Relaxed structures: HfLa on amorphous ZrO2

The learned potential PET-MAD made the oxide and the electrode by melting and quenching. DFT then relaxed the atoms toward forces of 0.1 eV/Å.

A periodic stack of oxide and electrode (Hf21La20O84Zr42), relaxed in r2SCAN:
167
Lattice="10.5 0 0 0 10.5 0 0 0 25.2518" pbc="T T T"
Zr 3.451 2.603 0.095
Zr 3.707 9.499 0.087
Zr 0.998 6.001 0.396
Zr 9.427 9.334 0.522
O 8.034 7.762 0.554
Zr 10.075 2.423 0.904
Zr 6.779 0.875 1.067
O 5.292 2.596 1.151
O 4.99 8.082 1.216
O 0.149 0.41 1.254
O 3.287 0.639 1.263
O 0.437 4.256 1.27
O 0.186 7.737 1.307
O 8.061 2.711 1.422
Zr 6.768 4.362 1.67
O 4.931 5.608 1.783
O 7.869 9.766 1.901
O 2.774 3.003 2.006
O 2.612 8.869 2.19
O 2.182 6.063 2.262
Zr 7.088 7.838 2.373
O 7.701 5.914 2.47
Zr 1.757 0.298 2.567
Zr 3.915 7.227 2.795
O 5.918 0.835 2.964
O 0.299 2.35 3.053
Zr 4.414 2.424 3.151
Zr 1.471 4.164 3.235
Zr 0.971 7.596 3.285
O 6.023 3.725 3.483
O 0.111 5.757 3.672
O 0.575 9.594 3.743
O 5.599 7.548 3.838
O 8.748 0.679 4.143
O 2.967 1.057 4.059
O 8.236 8.035 4.133
O 3.328 4.025 4.207
O 2.673 7.529 4.485
O 8.603 4.099 4.598
Zr 6.817 0.615 4.813
Zr 9.705 2.42 4.879
Zr 8.986 6.136 4.922
O 5.184 2.018 5.213
O 0.926 3.615 5.289
Zr 9.649 9.583 5.283
Zr 6.568 3.871 5.428
O 0.071 7.634 5.383
O 5.317 9.726 5.35
O 6.981 5.88 5.616
Zr 6.511 7.969 5.757
Zr 3.841 0.491 5.851
O 7.677 2.15 5.934
O 10.428 0.915 6.177
Zr 2.854 3.82 6.22
O 7.756 9.774 6.262
Zr 1.912 7.717 6.458
O 4.98 4.244 6.723
O 2.37 5.736 6.775
O 2.733 9.619 6.859
O 2.759 1.896 7.059
O 5.645 7.537 7.49
Hf 1.131 0.261 7.708
La 8.158 1.047 8.024
La 0.34 4.762 8.068
La 9.354 8.141 8.072
La 7.525 5.79 8.282
La 5.19 2.525 8.511
La 4.151 5.781 8.56
La 4.659 9.347 8.846
Hf 2.164 2.714 9.195
La 1.796 7.575 9.961
La 9.601 2.462 10.686
Hf 2.244 0.326 10.814
Hf 9.589 6.371 11.192
Hf 7.154 4.631 11.441
La 9.793 9.663 11.354
Hf 6.875 7.789 11.551
Hf 4.12 2.625 11.654
Hf 1.618 4.569 11.678
Hf 6.377 0.537 11.881
Hf 4.512 5.723 11.916
Hf 4.112 9.003 12.199
Hf 1.395 7.449 12.886
Hf 1.479 1.868 13.165
Hf 6.163 3.199 13.792
Hf 9.031 7.743 13.772
La 9.654 4.022 13.855
Hf 4.259 0.979 14.099
Hf 3.238 4.025 14.091
Hf 6.654 6.083 14.093
Hf 6.242 9.136 14.221
La 8.822 0.704 14.43
Hf 3.854 7.106 14.465
La 1.761 9.708 15.197
La 1.27 6.405 16.265
Hf 4.986 4.779 16.512
La 8.308 4.49 16.628
La 2.178 2.777 16.847
La 6.147 1.513 17.028
La 8.323 8.119 17.016
La 4.479 8.352 17.552
O 6.433 3.767 18.237
O 10.215 7.232 18.206
La 9.866 0.886 18.326
O 4.554 5.617 18.418
O 5.214 10.438 18.653
O 1.808 4.638 18.849
O 6.791 8.095 18.852
O 3.164 2.136 18.968
O 8.418 5.204 18.999
O 7.64 1.35 19.222
Zr 6.481 6.043 19.248
Zr 0.958 8.582 19.216
Zr 0.016 5.486 19.284
O 10.183 3.095 19.545
Zr 4.688 3.476 19.468
O 1.243 0.603 19.72
O 3.018 8.673 19.672
O 9.147 9.445 19.745
Zr 3.476 0.196 19.827
Zr 8.007 3.284 19.841
Zr 3.041 6.317 19.788
Zr 6.92 10.03 19.851
Zr 1.592 2.67 20.294
O 5.081 6.922 20.515
O 5.163 1.848 20.676
O 6.304 4.357 20.728
O 3.281 4.237 20.79
O 10.203 5.568 21.223
O 5.232 9.828 21.287
O 0.724 8.604 21.486
O 7.744 0.2 21.742
O 2.825 1.129 21.653
O 8.61 3.107 21.801
O 2.771 6.651 21.798
Zr 9.288 9.259 21.802
O 7.518 8.054 22.003
Zr 5.334 7.909 22.2
O 1.213 3.316 22.299
Zr 4.9 1.115 22.539
O 10.198 0.518 22.578
Zr 2.83 4.728 22.768
O 7.859 5.347 22.804
Zr 6.199 4.199 22.9
Zr 9.876 4.599 22.926
O 4.752 5.658 22.987
Zr 8.476 1.556 23.119
Zr 1.847 7.923 23.08
O 4.205 3.127 23.225
O 3.769 8.778 23.207
Zr 1.55 0.984 23.317
O 6.501 2.165 23.369
O 1.197 5.859 23.551
O 9.524 8.525 23.805
Zr 8.032 7.049 23.937
O 3.547 0.867 24.079
O 6.016 7.453 24.092
O 9.523 2.965 24.236
O 1.599 9.676 24.255
O 9.574 5.798 24.638
O 1.447 2.191 24.906
O 3.078 4.678 24.941
O 6.335 4.832 24.949
O 8.464 0.562 24.975
O 2.785 7.311 25.038
Zr 4.659 6.227 25.125
O 5.604 10.372 25.114

A periodic stack of oxide and electrode (Hf21La20O84Zr42), relaxed in r2SCAN:
167
Lattice="10.5 0 0 0 10.5 0 0 0 25.0067" pbc="T T T"
O 5.48 6.92 -0.002
Zr 6.881 0.763 0.143
O 8.104 6.944 0.062
Zr 3.712 10.399 0.088
Zr 6.653 5.344 0.573
Zr 1.691 3.284 0.65
O 2.684 1.475 0.753
O 2.71 6.29 0.988
O 0.12 1.977 1.22
Zr 8.877 3.048 1.292
Zr 8.904 8.655 1.3
O 5.136 0.74 1.416
Zr 1.691 8.151 1.423
O 7.071 2.273 1.618
O 0.063 4.496 1.563
O 10.307 7.009 1.751
O 0.242 9.526 1.892
O 8.294 0.045 2.025
O 3.174 9.613 2.062
O 2.979 3.659 2.158
O 8.031 4.844 2.177
O 5.382 5.123 2.203
Zr 3.706 1.746 2.627
O 7.774 7.857 2.656
Zr 10.398 0.72 2.877
Zr 3.452 5.617 2.964
Zr 9.907 5.624 3.227
O 1.759 1.359 3.333
Zr 6.956 0.969 3.41
O 2.243 7.614 3.384
O 8.918 2.074 3.474
O 5.418 2.584 3.573
O 5.791 9.754 3.57
Zr 6.573 4.447 3.784
O 4.683 7.169 3.792
O 1.296 5.382 3.99
Zr 3.877 9.027 3.987
Zr 6.996 8.299 4.477
O 3.863 0.787 4.568
O 8.796 4.497 4.582
O 9.842 7.191 4.605
O 3.668 4.423 4.697
O 7.054 6.253 4.809
O 0.107 10.436 4.802
O 7.985 10.035 4.894
O 0.492 2.693 5.342
Zr 1.89 0.867 5.386
O 6.958 1.838 5.357
Zr 1.311 7.299 5.355
O 2.481 9.234 5.505
Zr 8.991 2.614 5.594
Zr 5.018 6.08 5.731
Zr 4.799 2.567 5.759
O 6.045 4.199 5.842
Zr 1.829 4.263 5.777
O 5.432 8.308 5.963
Zr 8.699 5.992 6.19
O 2.845 6.347 6.254
O 2.763 2.467 6.354
Zr 9.576 9.53 6.356
O 0.253 5.532 6.475
O 8.116 7.995 6.504
O 9.131 1.09 7.007
O 0.499 8.213 7.001
O 8.461 3.972 7.056
La 6.784 0.226 7.15
Hf 6.607 4.266 8.028
La 2.52 9.448 8.191
La 6.43 7.684 8.319
Hf 2.336 2.487 8.439
La 3.464 5.728 8.612
La 10.333 4.446 8.712
Hf 10.162 0.913 8.811
Hf 4.996 1.831 9.136
La 10.261 7.657 9.612
Hf 7.645 2.477 10.376
Hf 4.808 9.81 10.829
Hf 7.968 5.378 10.917
Hf 5.318 4.087 10.962
Hf 2.344 4.305 11.032
La 8.009 9.933 10.998
Hf 2.909 1.383 11.225
Hf 10.46 2.408 11.33
Hf 2.572 7.571 11.256
Hf 0.72 9.929 11.678
La 5.617 7.215 11.897
Hf 0.007 5.271 12.391
Hf 8.855 7.763 13.092
La 5.454 1.748 13.222
Hf 3.289 9.61 13.4
Hf 1.1 7.713 13.74
La 8.345 2.811 13.818
La 3.485 4.965 13.861
La 1.541 2.115 14.104
Hf 6.677 9.389 14.246
Hf 9.69 10.288 14.381
La 7.216 5.661 14.608
La 0.41 5.562 16.071
La 4.199 7.187 16.123
Hf 8.739 8.295 16.246
La 4.334 0.01 16.354
Hf 1.301 8.759 16.425
La 4.535 3.542 16.615
La 7.601 1.478 17.14
O 0.812 4.354 18.047
La 7.569 5.59 17.964
O 1.798 7.203 17.985
O 4.72 8.405 17.994
La 0.888 0.773 18.07
O 8.173 8.252 18.259
O 5.847 2.608 18.696
O 8.419 3.273 18.846
O 3.455 3.754 18.83
Zr 6.402 9.244 18.804
Zr 2.434 5.464 18.983
Zr 10.32 8.077 19.034
Zr 3.077 8.753 19.32
O 9.503 5.98 19.417
O 9.985 10.063 19.486
O 7.447 0.473 19.596
Zr 4.05 2.012 19.577
Zr 10.262 3.84 19.639
O 2.619 0.337 20
O 6.791 6.468 19.961
O 3.787 6.668 19.958
O 0.552 2.067 20.072
O 4.898 9.435 20.316
Zr 7.119 2.615 20.358
O 1.311 4.876 20.646
O 1.431 8.127 20.558
O 9.295 8.16 21.145
Zr 8.817 10.277 21.119
O 5.386 1.564 21.18
Zr 8.496 6.24 21.24
O 5.924 4.086 21.314
Zr 5.254 6.202 21.287
O 8.815 4.161 21.371
O 3.065 2.751 21.509
Zr 1.677 1.051 21.69
O 8.375 1.676 21.812
O 7.085 9.479 22.114
O 0.209 10.159 22.24
Zr 5.145 10.244 22.157
Zr 1.949 4.41 22.534
Zr 0.52 8.03 22.456
O 0.637 2.538 22.64
O 3.962 5.234 22.601
O 6.973 6.467 22.556
O 4.766 7.835 22.601
O 9.822 6.346 22.801
O 3.222 0.223 22.944
Zr 4.818 3.16 22.889
O 1.89 6.535 23.017
Zr 9.271 3.063 23.101
O 5.664 1.477 23.676
Zr 6.748 8.084 23.792
O 3.008 3.461 24.072
O 0.587 4.393 24.121
Zr 3.619 6.831 24.09
O 5.815 4.125 24.337
O 5.449 9.647 24.299
O 8.532 1.854 24.538
O 8.557 4.402 24.641
O 0.205 8.017 24.598
O 2.791 8.608 24.699
O 7.943 9.508 24.704
Zr 10.011 6.008 24.874

A periodic stack of oxide and electrode (Hf21La20O84Zr42), relaxed in r2SCAN:
167
Lattice="10.5 0 0 0 10.5 0 0 0 25.2293" pbc="T T T"
O 1.613 7.964 0.241
Zr 7.453 1.982 0.296
O 5.277 2.365 0.275
O 9.201 3.168 0.252
Zr 3.812 4.053 0.251
Zr 7.049 9.198 0.275
O 5.582 5.125 0.743
O 0.63 0.668 0.839
O 8.355 0.306 1.017
O 2.744 5.684 1.047
O 3.036 9.967 1.258
O 5.78 0.107 1.387
O 9.866 8.703 1.395
O 0.894 3.213 1.684
O 8.091 5.476 1.688
O 0.098 5.735 1.704
O 4.814 7.854 1.737
Zr 2.829 7.971 1.856
Zr 2.323 1.384 2.116
O 7.282 2.934 2.092
O 3.508 3.363 2.209
Zr 9.374 3.762 2.273
O 7.189 8.278 2.254
Zr 6.183 6.372 2.352
Zr 9.795 0.088 2.512
Zr 5.337 2.048 2.603
Zr 9.21 7.166 2.571
Zr 1.874 4.74 2.838
O 9.677 1.975 3.243
Zr 5.394 9.464 3.211
O 1.198 10.162 3.238
O 2.095 6.75 3.29
O 3.965 0.66 3.493
O 6.517 0.684 3.724
O 7.751 6.358 3.942
O 5.141 6.353 4.044
O 3.591 8.694 3.958
O 1.958 2.153 4.149
O 10.393 4.4 4.067
O 8.951 9.792 4.144
O 10.227 7.42 4.259
O 5.262 3.052 4.461
O 2.894 4.766 4.658
Zr 2.5 10.346 4.834
O 6.229 8.918 5
Zr 3.079 6.827 5.137
Zr 0.002 2.521 5.229
Zr 7.444 0.063 5.398
Zr 3.446 2.96 5.517
O 8.458 2.149 5.604
Zr 6.53 6.89 5.618
Zr 9.634 5.971 5.705
Zr 10.222 9.038 5.693
O 0.653 0.476 5.801
O 1.88 8.533 5.896
Zr 6.698 3.176 6.003
O 8.353 7.653 6.171
O 3.388 0.954 6.335
O 7.607 5.046 6.288
O 1.275 6.003 6.365
O 4.603 7.035 6.48
O 1.6 3.007 6.596
O 6.382 1.222 6.711
O 8.813 10.146 6.887
O 4.773 3.557 7.001
Hf 0.877 4.486 7.832
Hf 1.231 7.509 7.837
La 1.426 0.989 8.124
La 4.809 0.459 8.323
Hf 8.284 4.662 8.409
La 8.319 1.452 8.463
La 8.578 8.34 8.485
La 4.555 7.484 8.811
Hf 5.215 4.045 8.928
Hf 2.422 5.379 10.176
Hf 10.101 6.075 10.178
Hf 6.954 6.33 10.543
Hf 0.088 3.265 10.593
Hf 3.227 2.522 10.774
La 0.902 9.178 10.808
Hf 5.973 1.839 11.082
Hf 7.875 3.996 11.644
Hf 3.869 10.292 11.838
Hf 8.929 1.15 11.864
Hf 4.834 4.706 12.003
La 7.162 9.156 11.963
Hf 3.638 7.462 12.05
Hf 1.308 1.297 12.717
Hf 2.045 4.319 12.914
Hf 4 2.231 13.646
La 10.261 6.477 13.555
Hf 9.879 3.168 13.796
Hf 1.981 9.026 13.88
La 6.893 6.174 13.975
La 6.978 1.805 14.184
Hf 3.631 6.346 14.632
La 9.344 10.159 15.014
La 4.987 9.687 15.128
La 1.781 1.038 16.13
La 1.593 4.366 16.325
La 5.188 4.054 16.615
La 1.692 8.018 16.827
La 8.532 7.52 16.936
La 8.896 3.355 17.16
La 5.612 7.616 17.664
O 1.149 5.929 18.255
O 1.768 10.111 18.345
O 3.189 3.945 18.371
O 6.403 3.117 18.698
O 3.491 7.828 18.762
O 9.373 1.643 18.929
O 9.835 8.146 19.003
Zr 10.284 10.199 19.023
La 6.873 0.803 19.066
Zr 3.662 9.895 19.074
O 4.415 1.247 19.199
Zr 2.959 5.941 19.162
O 9.121 4.308 19.576
Zr 7.132 4.918 19.585
Zr 4.454 3.229 19.744
Zr 10.266 6.164 19.8
O 5.751 9.289 19.938
Zr 7.754 8.165 20.151
O 0.908 0.954 20.539
O 6.27 6.584 20.49
Zr 10.203 2.69 20.581
O 1.521 7.217 20.63
O 8.767 10.017 20.586
O 0.852 4.474 20.904
O 3.626 5.118 20.912
O 5.957 3.883 21.232
O 3.248 9.713 21.171
O 9.011 6.854 21.294
O 6.37 0.935 21.506
O 3.442 2.595 21.481
O 8.79 2.192 21.767
Zr 2.31 0.91 22.041
Zr 5.255 5.873 22.097
O 7.158 8.757 22.216
Zr 5.267 9.576 22.175
O 4.292 7.666 22.335
Zr 2.162 7.99 22.3
Zr 2.28 4.234 22.371
Zr 8.354 0.345 22.491
O 1.13 2.497 22.704
Zr 5.681 2.457 22.772
O 4.266 0.827 23.09
O 6.974 5.917 23.081
O 2.226 6.17 23.187
Zr 8.614 7.359 23.224
O 4.321 4.216 23.425
O 0.214 7.808 23.396
O 1.806 9.89 23.361
O 9.993 0.832 23.781
O 6.913 0.791 23.929
O 7.06 3.392 23.939
O 8.717 9.254 24.085
O 9.455 5.717 24.279
O 5.34 9.285 24.338
O 1.628 4.197 24.455
Zr 0.189 9.539 24.746
Zr 0.591 2.36 24.806
Zr 7.534 5.117 24.911
Zr 0.909 6.129 24.897
O 7.431 7.268 25.073
Zr 4.253 0.449 25.217
O 2.688 1.978 25.187

A periodic stack of oxide and electrode (Hf21La20O84Zr42), relaxed in r2SCAN:
167
Lattice="10.5 0 0 0 10.5 0 0 0 25.1222" pbc="T T T"
O 6.016 4.351 0.023
O 1.942 6.221 -0.001
Zr 10.233 0.571 0.062
Zr 0.337 7.729 0.106
Zr 3.36 9.804 0.073
Zr 7.574 5.941 0.169
Zr 7.191 9.167 0.281
O 9.208 2.759 0.462
Zr 7.161 2.717 0.646
Zr 3.992 5.732 0.635
O 7.901 0.459 0.969
O 3.616 8.026 1.086
O 8.257 7.714 1.385
O 3.016 0.601 1.609
O 5.586 1.806 1.568
O 3.471 4.012 1.572
O 0.649 4.177 1.639
O 0.145 9.406 1.684
O 0.457 1.438 1.763
O 7.868 4.651 1.821
O 5.521 6.224 1.952
O 0.26 6.903 1.975
O 5.957 9.277 2.173
Zr 4.017 2.405 2.611
Zr 9.735 2.891 2.55
Zr 6.868 0.473 2.912
O 7.821 2.287 2.892
Zr 4.436 8.025 2.919
Zr 1.382 0.161 3.018
Zr 1.244 5.454 3.065
Zr 9.492 8.12 3.106
O 3.074 6.404 3.245
Zr 6.733 5.316 3.394
O 5.205 3.913 3.791
O 3.216 9.393 3.792
O 8.308 9.827 3.76
O 10.133 4.298 3.974
O 5.349 1.216 4.123
O 10.455 1.53 4.138
O 2.615 1.578 4.137
O 8.069 6.823 4.168
O 0.262 6.782 4.417
O 0.347 9.431 4.367
O 5.427 6.806 4.46
O 2.211 4.295 4.631
Zr 3.846 5.493 5.145
O 7.454 4.427 5.213
Zr 1.089 2.725 5.437
Zr 9.326 0.084 5.548
Zr 3.821 0.231 5.452
Zr 6.151 2.784 5.524
Zr 9.373 5.653 5.516
Zr 1.14 8.107 5.832
Zr 6.623 7.621 6.009
O 7.715 1.473 6.091
O 2.598 6.679 6.246
O 5.31 9.203 6.167
O 4.647 4.018 6.335
O 2.53 9.564 6.512
O 10.39 4.167 6.581
O 8.063 9.184 6.568
O 4.991 1.372 6.705
O 10.383 1.481 6.688
O 8.212 6.593 6.993
Hf 9.513 8.136 7.783
La 6.621 0.048 7.864
Hf 5.373 5.123 7.94
La 3.852 8.016 7.904
La 8.823 2.938 7.951
La 1.392 5.257 8.131
La 1.225 0.263 8.18
La 3.772 2.497 8.454
Hf 7.535 6.284 9.019
Hf 3.403 5.426 10.346
Hf 1.22 7.968 10.416
Hf 9.882 5.748 10.739
Hf 8.459 8.352 10.688
Hf 6.23 4.359 10.877
La 5.104 7.779 11.125
Hf 2.75 0.059 11.161
Hf 10.126 0.096 11.159
La 6.522 0.768 11.302
Hf 1.167 2.698 11.297
Hf 8.834 2.953 11.367
Hf 3.868 3.055 11.898
Hf 1.689 5.637 12.684
Hf 7.867 6.029 12.815
Hf 10.175 8.077 13.104
Hf 4.827 5.436 13.528
Hf 6.987 3.41 13.598
La 2.969 8.24 13.706
Hf 9.927 4.026 13.841
Hf 8.67 1.088 13.866
La 1.248 0.551 14.025
La 4.575 1.093 14.005
La 6.995 8.727 14.124
Hf 2.41 3.528 14.414
La 0.542 6.342 16.013
La 7.671 5.883 16.237
La 5.999 1.967 16.703
La 9.602 2.697 16.982
La 3.702 4.946 17.017
La 4.935 8.459 17.032
La 9.378 9.534 17.122
La 2.364 1.112 17.232
O 3.997 2.674 17.957
O 3.391 9.649 18.191
O 7.545 2.675 18.487
O 5.915 0.397 18.616
O 0.67 6.752 18.581
O 0.72 10.007 18.555
O 7.449 6.304 18.67
O 0.709 2.82 18.803
Zr 1.902 8.322 19.029
O 5.341 4.586 19.29
O 2.69 4.84 19.294
O 8.196 9.359 19.287
O 5.358 8.193 19.38
Zr 7.717 0.869 19.509
Zr 0.561 4.852 19.454
Zr 7.4 4.392 19.552
Zr 3.701 3.067 19.949
Zr 4.446 10.228 19.921
Zr 7.288 7.714 20.012
Zr 0.799 1.013 20.07
Zr 4.252 6.24 20.077
O 9.125 4.998 20.507
O 2.434 10.005 20.54
O 9.379 1.814 20.581
O 2.662 7.47 20.9
O 4.741 1.508 20.973
O 1.994 2.353 21.184
O 6.933 3.489 21.39
O 0.966 5.405 21.387
O 5.923 6.69 21.397
O 7.412 0.519 21.598
O 4.032 4.562 21.577
O 8.642 7.698 21.617
O 0.182 10.01 21.601
O 5.008 9.46 21.755
Zr 8.568 2.481 22.323
Zr 1.962 9.145 22.338
Zr 9.715 5.896 22.413
Zr 8.854 9.596 22.469
Zr 5.573 0.693 22.84
Zr 2.343 6.013 22.85
O 9.809 3.857 23.031
Zr 5.692 4.234 22.973
O 0.687 7.522 23.006
Zr 5.349 7.803 23.014
Zr 2.586 2.259 23.078
O 3.171 0.27 23.239
O 7.495 5.391 23.331
O 6.958 9.26 23.317
O 9.309 0.924 23.414
O 4.588 2.507 23.432
O 3.381 8.125 23.5
O 7.006 2.237 23.749
O 4.46 5.839 23.748
O 2.335 4.137 23.755
O 1.069 1.992 24.378
O 9.244 9.082 24.468
O 1.325 9.598 24.547
Zr 0.523 4.182 24.693
O 9.62 6.033 24.694
O 5.258 10.203 24.705
O 6.215 7.398 24.84

A periodic stack of oxide and electrode (Hf21La20O84Zr42), relaxed in r2SCAN:
167
Lattice="10.5 0 0 0 10.5 0 0 0 25.0444" pbc="T T T"
Zr 4.837 5.598 0.002
Zr 1.83 2.959 0.18
Zr 1.841 8.516 0.377
Zr 9.49 0.863 0.621
Zr 7.174 3.272 0.742
O 0.553 10.009 0.743
O 3.213 4.389 0.785
Zr 9.66 5.958 0.784
O 3.459 6.96 1.038
O 2.954 1.476 1.086
O 0.665 4.512 1.084
O 5.676 9.937 1.165
O 0.779 7.064 1.345
O 6.149 7.355 1.367
O 0.443 2.012 1.727
O 5.714 2.017 1.736
O 5.764 4.689 1.762
O 2.921 9.419 1.808
O 8.474 4.627 1.892
O 8.414 9.88 1.939
O 8.298 1.937 2.126
Zr 2.137 5.584 2.146
O 8.817 7.126 2.295
Zr 4.54 8.274 2.348
Zr 1.786 0.566 2.603
Zr 6.821 0.405 2.715
Zr 7.118 6.141 2.875
Zr 5.146 3.43 3.338
Zr 9.819 3.087 3.373
O 3.525 4.759 3.474
Zr 9.156 8.667 3.54
O 0.43 9.615 3.452
O 3.511 2.138 3.634
O 2.737 7.214 3.585
O 0.874 4.525 3.751
O 5.338 7.038 3.792
O 5.337 9.673 3.775
O 0.992 1.877 4.183
O 6.676 4.568 4.163
O 6.114 1.716 4.33
O 2.766 10.161 4.258
O 7.745 7.335 4.608
O 7.816 9.97 4.594
Zr 4.317 0.707 4.941
O 9.016 2.026 4.885
O 10.442 7.435 4.894
Zr 1.731 8.507 4.883
Zr 2.395 3.411 4.966
Zr 4.004 6.115 5.14
Zr 6.214 8.47 5.479
O 4.453 3.997 5.555
Zr 0.087 5.475 5.804
O 2.225 5.413 5.894
Zr 7.388 1.167 6.01
Zr 0.088 1.286 6.09
Zr 7.311 4.992 6.099
O 3.33 7.941 6.127
O 3.094 1.726 6.325
O 0.675 3.331 6.276
O 5.763 6.536 6.317
O 0.902 9.888 6.3
O 5.487 10.354 6.451
O 7.238 3.092 6.725
La 9.415 8.501 7.048
O 8.889 5.949 7.062
O 8.989 0.544 7.402
La 4.718 3.116 7.828
La 2.793 10.326 7.854
La 2.441 6.532 8.18
Hf 0.968 3.345 8.313
La 6.618 10.087 8.666
La 6.017 6.537 8.859
Hf 9.822 5.71 8.974
Hf 10.17 0.846 9.208
La 7.636 2.99 9.252
Hf 2.805 4.183 10.574
La 9.361 8.572 10.909
Hf 10.444 3.406 11.141
La 2.239 8.639 11.088
La 2.234 1.149 11.614
Hf 8.281 5.43 11.645
La 5.866 8.328 11.605
Hf 5.499 4.304 11.753
Hf 0.623 6.024 11.834
La 5.354 1.064 11.982
La 9.211 0.978 12.387
Hf 3.775 6.283 12.831
Hf 2.116 3.841 13.476
Hf 7.437 3.135 13.562
Hf 9.335 7.287 13.98
Hf 6.631 5.903 14.123
Hf 3.681 9.262 14.147
Hf 0.757 9.721 14.099
Hf 9.914 4.361 14.202
Hf 1.69 6.93 14.433
La 7.272 9.772 14.448
Hf 4.769 3.374 14.705
Hf 2.583 1.469 15.647
Hf 1.593 4.636 16.496
La 4.476 6.784 16.534
La 9.826 1.579 16.617
La 5.659 0.636 16.847
La 7.559 3.819 16.774
La 1.405 8.737 17.105
La 8.23 7.678 17.174
O 2.008 2.698 17.302
Hf 4.088 3.526 17.799
O 1.017 5.371 18.383
O 3.25 7.744 18.533
O 10.057 7.884 18.62
O 7.656 1.879 18.703
O 4.729 5.371 18.808
O 10.42 1.97 18.943
O 8.434 4.839 18.993
Zr 1.948 1.709 19.196
O 5.596 10.062 19.185
O 7.09 7.322 19.269
O 1.515 10.032 19.324
Zr 2.775 5.865 19.399
O 2.946 3.523 19.647
Zr 10.104 5.97 19.64
Zr 6.525 5.351 19.705
Zr 3.615 9.475 19.651
Zr 5.968 1.692 19.94
Zr 9.023 2.973 19.962
Zr 0.168 8.886 20.396
O 8.73 9.475 20.44
O 1.4 7.244 20.496
Zr 6.691 8.864 20.549
O 6.948 3.43 20.619
O 4.781 8.262 21.03
O 10.415 4.326 21.076
O 6.786 0.375 21.354
O 1.75 1.901 21.351
O 2.798 5.394 21.432
O 4.866 2.598 21.526
O 9.649 6.942 21.557
O 2.86 9.787 21.581
O 6.483 5.821 21.679
O 9.138 1.856 21.765
Zr 3.091 3.428 21.93
Zr 1.042 6.025 22.329
O 0.093 9.894 22.272
Zr 8.545 10.479 22.308
O 7.4 8.457 22.547
O 8.259 4.3 22.579
Zr 6.238 3.777 22.653
Zr 1.758 0.517 22.83
Zr 8.154 6.386 22.881
Zr 3.96 8.546 22.9
Zr 9.969 3.354 22.989
O 1.504 4.04 23.341
O 4.435 4.553 23.325
O 2.137 7.469 23.505
O 3.166 1.994 23.653
O 5.319 9.94 23.672
O 10.016 5.62 23.824
O 5.257 7.35 23.977
O 0.46 1.657 24.062
O 6.028 2.321 24.219
O 2.891 9.896 24.191
O 8.213 10.343 24.329
O 6.765 4.927 24.469
O 8.809 2.708 24.72
O 8.295 7.278 24.717
Zr 6.77 8.714 24.731
Zr 4.615 0.975 24.914
